Relaxed structures from a DFT study of Zn on Cu's site in Cu2O (Pn-3m)

They can include metastable forms and reference structures, such as a clean host or a free molecule. Learned potentials proposed many of the starting structures, and made any amorphous part.

A periodic cell (Cu79O40Zn, net moment 1 μB), relaxed in r2SCAN:
120
Lattice="-8.4939 4.2469 8.4939 8.4939 -8.4939 4.2469 8.4939 4.2469 8.4939" pbc="T T T"
Cu 1.06 -1.049 1.104
O 2.13 -2.098 2.17
Cu 3.212 -1.018 3.194
Cu 1.018 1.08 3.296
O 4.281 -4.214 4.241
O 4.292 0.087 4.198
O -0.026 -0.02 4.334
Cu 7.414 -7.422 5.343
Cu 5.314 -5.287 5.319
Cu 3.201 -3.185 5.315
Cu 7.434 -3.186 5.287
Cu 5.323 -1.013 5.258
Cu 3.193 1.039 5.329
Cu 1.051 -1.09 5.365
Cu -1.109 1.047 5.363
O 6.351 -2.115 6.318
O 6.404 2.146 6.33
O 6.355 -6.35 6.398
O 2.129 -2.159 6.398
O -2.196 2.114 6.392
O 2.098 2.089 6.371
Cu 5.302 -3.162 7.408
Cu 9.529 -3.167 7.426
Cu 3.2 -1.062 7.413
Cu 7.423 -1.071 7.386
Cu 1.046 1.031 7.446
Cu 5.333 1.077 7.378
Cu -1.081 3.145 7.425
Cu -5.322 3.198 7.447
Cu 3.157 3.168 7.425
Cu 7.441 3.191 7.434
Cu 7.426 -5.291 7.458
Cu 1.059 -3.197 7.474
Cu -1.093 -1.096 7.46
Cu -3.252 1.049 7.453
O 4.275 0.015 8.444
O 4.251 -4.218 8.488
O 8.493 -4.226 8.517
O -0.03 -0.018 8.507
O 8.488 -0.016 8.45
O 0.039 4.163 8.463
O 8.473 4.242 8.538
Cu 5.315 -1.052 9.527
Cu 3.216 1.053 9.536
Cu 7.462 1.082 9.507
Cu -3.217 3.225 9.537
Cu 5.32 3.216 9.528
Cu 5.278 -5.297 9.561
Cu 9.499 -5.317 9.609
Cu 3.165 -3.189 9.558
Cu 7.413 -3.174 9.568
Cu 11.59 -3.184 9.615
Cu 1.023 -1.084 9.57
Cu 9.53 -1.045 9.558
Cu -1.082 1.07 9.55
Cu 1.094 3.129 9.556
O 2.084 -2.151 10.625
O 6.346 -2.115 10.625
O 2.159 2.088 10.632
O -2.131 2.172 10.584
O 6.434 2.182 10.559
O 10.578 -2.065 10.666
Cu 3.203 -1.056 11.586
Cu 5.358 1.092 11.569
Cu -3.13 5.378 11.605
Cu 1.04 -3.196 11.719
Cu 5.264 -3.167 11.68
Cu 9.551 -3.197 11.684
Cu 13.766 -3.173 11.687
Cu -1.077 -1.057 11.684
Cu 7.424 -1.056 11.678
Cu 11.676 -1.018 11.703
Cu 1.081 1.032 11.682
Cu -3.175 1.106 11.661
Cu 9.553 1.078 11.709
Cu -1.042 3.192 11.66
Cu 3.215 3.162 11.686
Cu 7.452 3.2 11.696
Cu 1.083 5.295 11.687
Cu 5.307 5.31 11.7
O 4.313 0.001 12.599
O 12.705 -4.25 12.732
O 0.009 -0.019 12.742
O 0.033 4.217 12.747
O 4.184 -4.193 12.764
O 8.483 0.003 12.751
O 4.274 4.216 12.758
Cu 5.393 -1.055 13.706
Cu 3.251 1 13.748
Cu 7.521 -3.225 13.765
Cu 11.674 -3.182 13.814
Cu 9.559 -1.058 13.808
Cu 7.422 1.047 13.837
Cu 1.095 3.131 13.789
Cu 5.318 3.152 13.839
Cu -1.026 5.309 13.785
Cu 3.205 5.284 13.808
Cu 3.073 -3.19 13.857
Cu 1.004 -1.09 13.862
O 6.497 -2.109 14.788
O 2.162 2.043 14.825
O 10.624 -2.115 14.878
O 6.334 2.064 14.922
O 2.149 6.359 14.864
O 2.064 -2.094 14.985
Zn 3.633 -1.039 15.458
Cu 7.514 -1.071 15.914
Cu 11.689 -1.05 15.931
Cu 3.158 3.147 15.915
Cu 1.073 5.292 15.904
Cu 5.245 1.062 16.039
O 8.484 0.006 17.043
O 4.178 4.23 17
O 4.12 -0.032 17.057
Cu 9.56 -1.068 18.077
Cu 5.267 -1.036 18.09
Cu 7.395 1.068 18.077
Cu 5.26 3.188 18.059
Cu 3.157 5.319 18.075
O 6.332 2.143 19.126

A periodic cell (Cu79O40Zn, charge -1), relaxed in r2SCAN:
120
Lattice="-8.4939 4.2469 8.4939 8.4939 -8.4939 4.2469 8.4939 4.2469 8.4939" pbc="T T T"
Cu 1.047 -1.09 1.03
O 2.125 -2.124 2.105
Cu 3.144 -1.053 3.201
Cu 1.028 1.058 3.236
O 4.268 -4.249 4.244
O -0.051 -0.03 4.248
O 4.185 0.01 4.285
Cu 5.34 -1.087 5.203
Cu 7.436 -7.456 5.29
Cu 5.352 -5.297 5.295
Cu 3.213 -3.164 5.292
Cu 1.054 -1.063 5.294
Cu -1.093 1.07 5.29
Cu 3.141 1.076 5.359
O 6.482 -2.131 6.189
O 2.154 -2.092 6.347
O -2.15 2.161 6.325
O 6.438 -6.336 6.357
O 6.29 2.042 6.398
O 2.078 2.157 6.401
Cu 7.546 -1.062 7.327
Cu 1.076 -3.152 7.396
Cu 5.41 -3.114 7.356
Cu -1.067 -1.077 7.428
Cu -3.168 1.079 7.407
Cu 7.37 3.129 7.415
Cu -5.329 3.212 7.422
Cu -1.108 3.21 7.417
Cu 7.465 -5.269 7.454
Cu 9.549 -3.154 7.473
Cu 3.111 -1.023 7.506
Cu 1.041 1.064 7.455
Cu 5.187 1.05 7.517
Cu 3.151 3.181 7.489
O 4.295 -4.139 8.435
O 8.662 0.017 8.404
O -0.004 -0.031 8.5
O 8.451 4.19 8.46
O 8.461 -4.176 8.551
O -4.323 4.226 8.572
O 4.226 4.219 8.563
O 4.149 -0.024 8.651
Zn 5.785 -1.062 9.071
Cu 5.307 -5.249 9.502
Cu 3.152 -3.2 9.541
Cu 9.667 -1.029 9.527
Cu -1.07 1.05 9.534
Cu 7.497 1.006 9.47
Cu 9.526 -5.262 9.583
Cu 11.669 -3.181 9.601
Cu 1.066 -1.081 9.576
Cu 5.322 3.146 9.581
Cu -3.208 3.169 9.575
Cu 1.011 3.237 9.576
Cu 7.348 -3.173 9.655
Cu 3.099 1.079 9.656
O 6.416 2.044 10.571
O -2.106 2.123 10.604
O 2.118 -2.15 10.651
O 6.227 -2.092 10.705
O 10.6 -2.13 10.665
O 2.072 2.219 10.672
Cu -1.07 -1.148 11.643
Cu 7.427 3.141 11.646
Cu 1.031 -3.225 11.671
Cu 9.503 -3.172 11.705
Cu 13.76 -3.229 11.713
Cu 11.676 -1.07 11.712
Cu 1.073 1.049 11.675
Cu 9.566 1.049 11.657
Cu -3.161 1.051 11.665
Cu 5.325 1.094 11.716
Cu -1.051 3.195 11.673
Cu 3.196 3.239 11.701
Cu -3.234 5.321 11.732
Cu 5.375 5.339 11.658
Cu 1.07 5.353 11.697
Cu 5.204 -3.154 11.78
Cu 3.123 -1.063 11.755
Cu 7.358 -1.086 11.752
O 0.056 -0.118 12.662
O 4.233 0.029 12.749
O 8.505 -0.014 12.719
O 0.003 4.274 12.737
O 4.322 4.27 12.72
O 8.426 -4.229 12.752
Cu -1.004 1.004 13.651
Cu 3.246 5.354 13.737
Cu 7.363 -3.174 13.822
Cu 11.676 -3.17 13.844
Cu 1.087 -1.106 13.813
Cu 5.278 -1.048 13.82
Cu 9.576 -1.041 13.801
Cu 7.441 1.049 13.78
Cu 3.174 1.078 13.819
Cu 1.065 3.207 13.8
Cu 5.344 3.183 13.792
Cu -1.103 5.293 13.801
Cu 3.136 -3.185 13.882
O 2.173 6.44 14.754
O 6.318 -2.118 14.906
O 10.634 -2.076 14.891
O 2.111 2.138 14.877
O 6.378 2.1 14.855
O 2.109 -2.108 14.96
Cu 7.402 -1.049 15.933
Cu 11.716 -0.988 15.912
Cu 5.315 1.066 15.942
Cu 3.198 3.201 15.919
Cu 1.193 5.348 15.854
Cu 3.176 -1.032 15.999
O 8.478 0.049 16.94
O 4.26 0.029 17.034
O 4.279 4.26 16.97
Cu 9.57 -1.003 17.973
Cu 7.391 1.052 18.031
Cu 5.304 3.176 18.04
Cu 3.2 5.32 18.025
Cu 5.292 -1.082 18.079
O 6.303 2.068 19.111

A periodic cell (Cu79O40Zn, charge +1), relaxed in HSEsol:
120
Lattice="-8.4545 4.2272 8.4545 8.4545 -8.4545 4.2272 8.4545 4.2272 8.4545" pbc="T T T"
Cu 1.055 -1.063 1.062
O 2.102 -2.127 2.117
Cu 1.029 1.029 3.147
Cu 3.157 -1.063 3.163
O 4.232 -4.214 4.23
O -0.018 -0.016 4.219
O 4.211 0.014 4.21
Cu 7.394 -7.399 5.288
Cu 5.279 -5.281 5.285
Cu 3.172 -3.159 5.285
Cu 7.383 -3.165 5.27
Cu 1.046 -1.061 5.28
Cu 5.278 -1.041 5.275
Cu -1.062 1.05 5.279
Cu 3.174 1.074 5.268
O 6.329 -6.349 6.339
O 2.117 -2.099 6.337
O 6.337 -2.103 6.33
O -2.098 2.124 6.335
O 2.138 2.14 6.321
O 6.358 2.114 6.354
Cu 7.392 -5.295 7.387
Cu 1.066 -3.16 7.397
Cu 5.286 -3.166 7.388
Cu 9.523 -3.182 7.397
Cu 3.174 -1.05 7.398
Cu 7.394 -1.056 7.394
Cu -1.037 -1.032 7.397
Cu -3.158 1.069 7.393
Cu 1.075 1.081 7.383
Cu 5.298 1.059 7.409
Cu -5.282 3.157 7.384
Cu -1.053 3.18 7.402
Cu 3.185 3.187 7.404
Cu 7.414 3.171 7.413
O 4.238 -4.228 8.445
O 8.468 -4.243 8.436
O 0.019 0.03 8.448
O -4.225 4.218 8.437
O 4.23 0.004 8.455
O 8.455 -0.01 8.456
O 4.234 4.235 8.472
Cu 5.294 -5.282 9.503
Cu 9.528 -5.279 9.494
Cu 3.173 -3.176 9.498
Cu 7.409 -3.179 9.5
Cu 11.642 -3.146 9.54
Cu 5.286 -1.061 9.506
Cu 9.509 -1.053 9.524
Cu 1.061 -1.046 9.5
Cu 7.39 1.039 9.515
Cu -1.049 1.074 9.508
Cu 3.17 1.057 9.511
Cu -3.169 3.167 9.499
Cu 1.055 3.175 9.517
Cu 5.279 3.16 9.523
O 2.107 -2.122 10.551
O 6.346 -2.123 10.556
O 10.565 -2.105 10.586
O -2.114 2.123 10.567
O 2.11 2.109 10.568
O 6.321 2.083 10.574
Cu 1.058 -3.172 11.618
Cu 5.288 -3.183 11.605
Cu 9.507 -3.158 11.645
Cu 13.737 -3.169 11.631
Cu -1.073 -1.058 11.609
Cu 3.156 -1.074 11.619
Cu 7.393 -1.066 11.621
Cu 11.622 -1.043 11.638
Cu 5.266 1.032 11.639
Cu 9.498 1.045 11.63
Cu -3.17 1.066 11.623
Cu 1.042 1.055 11.613
Cu 7.377 3.146 11.625
Cu -1.054 3.169 11.629
Cu 3.166 3.164 11.625
Cu -3.183 5.296 11.626
Cu 1.054 5.28 11.635
Cu 5.275 5.273 11.625
O 0.012 -4.218 12.693
O 8.448 -4.218 12.694
O -0.018 0 12.669
O 4.202 -0.026 12.702
O 8.439 -0.011 12.688
O 0.004 4.216 12.692
O 4.224 4.212 12.685
Cu 3.153 -3.195 13.71
Cu 1.028 -1.076 13.712
Cu 9.502 -1.059 13.747
Cu 7.402 1.063 13.744
Cu 1.063 3.155 13.747
Cu 5.294 3.174 13.743
Cu 3.168 5.273 13.738
Cu 7.385 -3.162 13.75
Cu 11.622 -3.166 13.751
Cu 5.267 -1.062 13.755
Cu 3.166 1.039 13.755
Cu -1.042 5.279 13.753
O 2.114 -2.113 14.795
O 6.326 -2.098 14.814
O 10.558 -2.113 14.804
O 2.129 2.099 14.812
O 6.359 2.13 14.804
O 2.109 6.327 14.792
Zn 3.17 -1.057 15.852
Cu 11.625 -1.057 15.852
Cu 7.403 -1.046 15.863
Cu 5.312 1.084 15.875
Cu 3.183 3.176 15.859
Cu 1.056 5.274 15.854
O 4.227 -0.001 16.91
O 8.467 0.008 16.911
O 4.238 4.241 16.906
Cu 9.517 -1.06 17.964
Cu 5.313 -1.038 17.992
Cu 7.402 1.059 17.962
Cu 5.285 3.177 17.96
Cu 3.17 5.284 17.966
O 6.329 2.104 19.011

A periodic cell (Cu79O40Zn, net moment 1 μB), relaxed in HSEsol:
120
Lattice="-8.4545 4.2272 8.4545 8.4545 -8.4545 4.2272 8.4545 4.2272 8.4545" pbc="T T T"
O -0.01 0.003 0.026
Cu 1.053 -1.048 1.083
O 2.111 -2.098 2.146
Cu 3.182 -1.028 3.176
Cu 0.991 1.044 3.257
O 4.257 -4.202 4.233
O 4.257 0.056 4.191
O -0.042 -0.032 4.31
Cu 5.291 -1.026 5.248
Cu 7.386 -7.392 5.308
Cu 5.291 -5.272 5.298
Cu 3.186 -3.166 5.293
Cu 7.396 -3.17 5.264
Cu 1.043 -1.083 5.334
Cu -1.106 1.042 5.335
Cu 3.178 1.05 5.286
O 6.328 -2.108 6.304
O 2.099 2.091 6.334
O 6.376 2.115 6.324
O 6.33 -6.333 6.365
O 2.122 -2.135 6.365
O -2.173 2.112 6.363
Cu 7.393 -5.274 7.417
Cu 1.056 -3.178 7.425
Cu 5.283 -3.158 7.38
Cu 9.511 -3.168 7.384
Cu -1.081 -1.076 7.423
Cu 3.185 -1.06 7.394
Cu 7.395 -1.064 7.36
Cu -3.22 1.049 7.42
Cu 1.047 1.04 7.4
Cu 5.309 1.059 7.371
Cu -1.074 3.144 7.395
Cu -5.292 3.185 7.406
Cu 3.148 3.159 7.393
Cu 7.411 3.173 7.4
O 4.23 -4.209 8.447
O 4.253 0.004 8.428
O 8.46 -0.014 8.411
O 0.03 4.165 8.431
O 8.463 -4.213 8.461
O -0.017 -0.006 8.461
Cu 5.26 -5.274 9.516
Cu 9.483 -5.289 9.535
Cu 3.16 -3.171 9.508
Cu 7.396 -3.166 9.517
Cu 1.036 -1.066 9.515
Cu 5.298 -1.058 9.496
Cu 9.494 -1.037 9.514
Cu 3.195 1.049 9.496
Cu -1.071 1.065 9.506
Cu 7.428 1.069 9.462
Cu 1.083 3.131 9.509
Cu -3.195 3.2 9.501
Cu 5.291 3.196 9.481
Cu 11.563 -3.155 9.587
O -2.122 2.145 10.545
O 6.395 2.159 10.504
O 2.088 -2.131 10.566
O 6.334 -2.117 10.575
O 10.53 -2.055 10.618
O 2.141 2.089 10.575
Cu 5.331 1.085 11.524
Cu 1.043 -3.174 11.644
Cu 5.259 -3.158 11.631
Cu 9.504 -3.171 11.635
Cu 13.713 -3.162 11.632
Cu -1.067 -1.054 11.627
Cu 3.185 -1.054 11.555
Cu 7.39 -1.053 11.628
Cu 1.072 1.038 11.623
Cu -3.162 1.085 11.615
Cu 9.501 1.071 11.648
Cu -1.046 3.174 11.609
Cu 3.192 3.151 11.63
Cu 7.403 3.175 11.637
Cu -3.131 5.327 11.571
Cu 1.07 5.276 11.626
Cu 5.282 5.278 11.642
Cu 11.621 -1.017 11.654
O 4.284 0.013 12.551
O 4.184 -4.188 12.699
O 12.65 -4.224 12.676
O 0.005 -0.008 12.677
O 8.435 0.01 12.693
O 0.025 4.204 12.679
O 4.243 4.201 12.696
Cu 7.463 -3.202 13.709
Cu 11.614 -3.164 13.745
Cu 5.315 -1.047 13.691
Cu 9.504 -1.046 13.744
Cu 3.226 1.013 13.692
Cu 1.084 3.135 13.724
Cu -1.028 5.277 13.725
Cu 3.184 5.27 13.74
Cu 3.081 -3.175 13.772
Cu 1 -1.086 13.773
Cu 7.378 1.05 13.77
Cu 5.284 3.143 13.77
O 6.435 -2.111 14.74
O 10.566 -2.101 14.802
O 2.147 2.061 14.761
O 6.31 2.076 14.849
O 2.134 6.341 14.789
O 2.029 -2.121 14.886
Zn 3.526 -1.012 15.448
Cu 7.445 -1.06 15.844
Cu 3.156 3.143 15.845
Cu 1.072 5.276 15.829
Cu 11.628 -1.047 15.854
Cu 5.245 1.051 15.951
O 8.446 0.006 16.942
O 4.179 4.214 16.925
O 4.138 -0.016 17.006
Cu 9.516 -1.057 17.978
Cu 5.262 -1.045 18.019
Cu 7.375 1.06 17.985
Cu 5.251 3.171 17.979
Cu 3.147 5.29 17.986
O 6.317 2.123 19.035

A periodic cell (Cu79O40Zn, charge -1), relaxed in HSEsol:
120
Lattice="-8.4545 4.2272 8.4545 8.4545 -8.4545 4.2272 8.4545 4.2272 8.4545" pbc="T T T"
Cu 1.049 -1.085 1.03
O 2.123 -2.113 2.101
Cu 3.142 -1.054 3.193
Cu 1.019 1.051 3.224
O 4.249 -4.24 4.215
O -0.054 -0.027 4.235
O 4.162 0.012 4.276
Cu 5.316 -1.073 5.192
Cu 7.423 -7.414 5.262
Cu 5.33 -5.272 5.27
Cu 3.207 -3.162 5.266
Cu 1.044 -1.062 5.269
Cu -1.086 1.068 5.277
Cu 3.119 1.078 5.335
O 6.471 -2.139 6.101
O 6.416 -6.308 6.318
O 2.136 -2.101 6.303
O -2.141 2.151 6.307
O 6.275 2.049 6.384
O 2.054 2.159 6.362
Cu 5.408 -3.077 7.321
Cu 7.419 -5.226 7.409
Cu 1.064 -3.145 7.356
Cu 9.481 -3.125 7.426
Cu -1.062 -1.075 7.399
Cu 7.38 -1.053 7.421
Cu 3.078 -1.012 7.437
Cu -3.165 1.075 7.372
Cu 1.025 1.07 7.415
Cu 7.361 3.119 7.394
Cu -5.295 3.183 7.383
Cu -1.105 3.206 7.385
Cu 3.134 3.17 7.443
Cu 5.183 1.025 7.475
O 4.291 -4.142 8.37
O 8.664 0.053 8.351
O 8.411 -4.146 8.504
O -0.005 -0.028 8.46
O 4.215 4.195 8.511
O 4.036 0.04 8.58
O -4.321 4.166 8.567
Zn 5.646 -1.069 9.117
Cu 7.458 0.99 9.416
Cu 5.295 -5.224 9.454
Cu 9.462 -5.225 9.537
Cu 3.191 -3.164 9.467
Cu 1.064 -1.083 9.52
Cu 9.601 -1.024 9.474
Cu -1.052 1.043 9.504
Cu 5.304 3.125 9.526
Cu 0.989 3.249 9.541
Cu 11.612 -3.166 9.55
Cu 7.316 -3.11 9.592
Cu 3.024 1.135 9.593
Cu -3.191 3.136 9.56
O 6.391 2.04 10.522
O 2.133 -2.147 10.57
O 10.548 -2.114 10.599
O -2.077 2.109 10.574
O 2.034 2.247 10.647
O 6.212 -2.125 10.754
Cu 1.058 -3.208 11.602
Cu 9.457 -3.147 11.638
Cu -1.058 -1.149 11.571
Cu 11.624 -1.063 11.636
Cu -3.142 1.042 11.617
Cu 1.063 1.052 11.623
Cu 5.306 1.055 11.625
Cu 9.52 1.052 11.603
Cu 7.396 3.128 11.594
Cu -1.038 3.187 11.638
Cu 1.059 5.326 11.64
Cu 5.363 5.309 11.594
Cu 13.701 -3.214 11.65
Cu 3.146 -1.063 11.652
Cu 7.345 -1.078 11.724
Cu 3.185 3.235 11.656
Cu -3.224 5.292 11.682
Cu 5.194 -3.195 11.788
O 0.077 -0.143 12.585
O 8.384 -4.191 12.687
O 4.214 0.023 12.678
O 8.477 0.004 12.677
O 4.326 4.243 12.658
O 0.004 4.268 12.695
Cu -0.972 0.981 13.561
Cu 1.089 -1.114 13.746
Cu 9.532 -1.041 13.742
Cu 7.408 1.047 13.733
Cu 3.159 1.068 13.741
Cu 1.048 3.192 13.75
Cu 5.325 3.16 13.735
Cu 3.254 5.328 13.659
Cu 3.115 -3.189 13.834
Cu 7.328 -3.153 13.767
Cu 11.629 -3.164 13.77
Cu 5.241 -1.043 13.763
Cu -1.089 5.268 13.77
O 2.186 6.421 14.655
O 6.277 -2.108 14.844
O 10.586 -2.082 14.813
O 2.1 2.116 14.797
O 6.344 2.085 14.802
O 2.099 -2.105 14.895
Cu 1.208 5.341 15.749
Cu 11.673 -1.001 15.82
Cu 3.176 3.179 15.833
Cu 3.162 -1.036 15.925
Cu 7.361 -1.046 15.858
Cu 5.281 1.051 15.873
O 8.434 0.046 16.859
O 4.248 4.235 16.883
O -0.013 8.414 16.872
O 4.237 0.016 16.963
Cu 9.529 -0.998 17.877
Cu 7.359 1.047 17.945
Cu 3.184 5.289 17.945
Cu 5.263 -1.081 18.012
Cu 5.266 3.158 17.951
O 6.272 2.06 19.011
